Relaxed structures from a DFT study of the recoil ejection of Pd from the surface of bare Pd(110)

They can include metastable forms, forms that only their symmetry keeps from distorting, and reference structures, such as a clean host or a free molecule. Many lattices were held, and may come from another functional. Learned potentials proposed many of the starting structures, and made any amorphous part.

A slab (64 Pd atoms, net moment 28.1 μB), relaxed in r2SCAN with the first 24 atoms held:
64
Lattice="11.0037 0 0 0 7.7808 0 0 0 23.6" pbc="T T F"
Pd 1.375 1.945 2
Pd 4.126 1.945 2
Pd 6.877 1.945 2
Pd 9.628 1.945 2
Pd 1.375 5.836 2
Pd 4.126 5.836 2
Pd 6.877 5.836 2
Pd 9.628 5.836 2
Pd 0 0 3.375
Pd 2.751 0 3.375
Pd 5.502 0 3.375
Pd 8.253 0 3.375
Pd 0 3.89 3.375
Pd 2.751 3.89 3.375
Pd 5.502 3.89 3.375
Pd 8.253 3.89 3.375
Pd 1.375 1.945 4.751
Pd 4.126 1.945 4.751
Pd 6.877 1.945 4.751
Pd 9.628 1.945 4.751
Pd 1.375 5.836 4.751
Pd 4.126 5.836 4.751
Pd 6.877 5.836 4.751
Pd 9.628 5.836 4.751
Pd 0 0 6.159
Pd 2.751 0 6.159
Pd 5.502 0 6.159
Pd 8.253 0 6.16
Pd 0 3.89 6.159
Pd 2.751 3.89 6.159
Pd 5.502 3.89 6.159
Pd 8.253 3.89 6.16
Pd 1.376 1.945 7.535
Pd 4.128 1.945 7.535
Pd 6.878 1.945 7.535
Pd 9.629 1.945 7.535
Pd 1.376 5.835 7.535
Pd 4.128 5.836 7.535
Pd 6.878 5.836 7.535
Pd 9.629 5.836 7.535
Pd 0.001 0 8.929
Pd 2.751 0 8.93
Pd 5.502 0 8.929
Pd 8.253 0 8.93
Pd 0 3.89 8.929
Pd 2.752 3.89 8.93
Pd 5.502 3.89 8.929
Pd 8.253 3.89 8.93
Pd 1.375 1.945 10.358
Pd 4.127 1.945 10.358
Pd 6.876 1.945 10.358
Pd 9.628 1.945 10.358
Pd 1.374 5.835 10.358
Pd 4.127 5.836 10.357
Pd 6.876 5.835 10.358
Pd 9.629 5.835 10.358
Pd -0.001 0 11.631
Pd 2.75 0 11.628
Pd 5.501 0 11.631
Pd 8.252 0 11.628
Pd -0.001 3.89 11.631
Pd 2.75 3.89 11.628
Pd 5.501 3.891 11.63
Pd 8.252 3.89 11.628
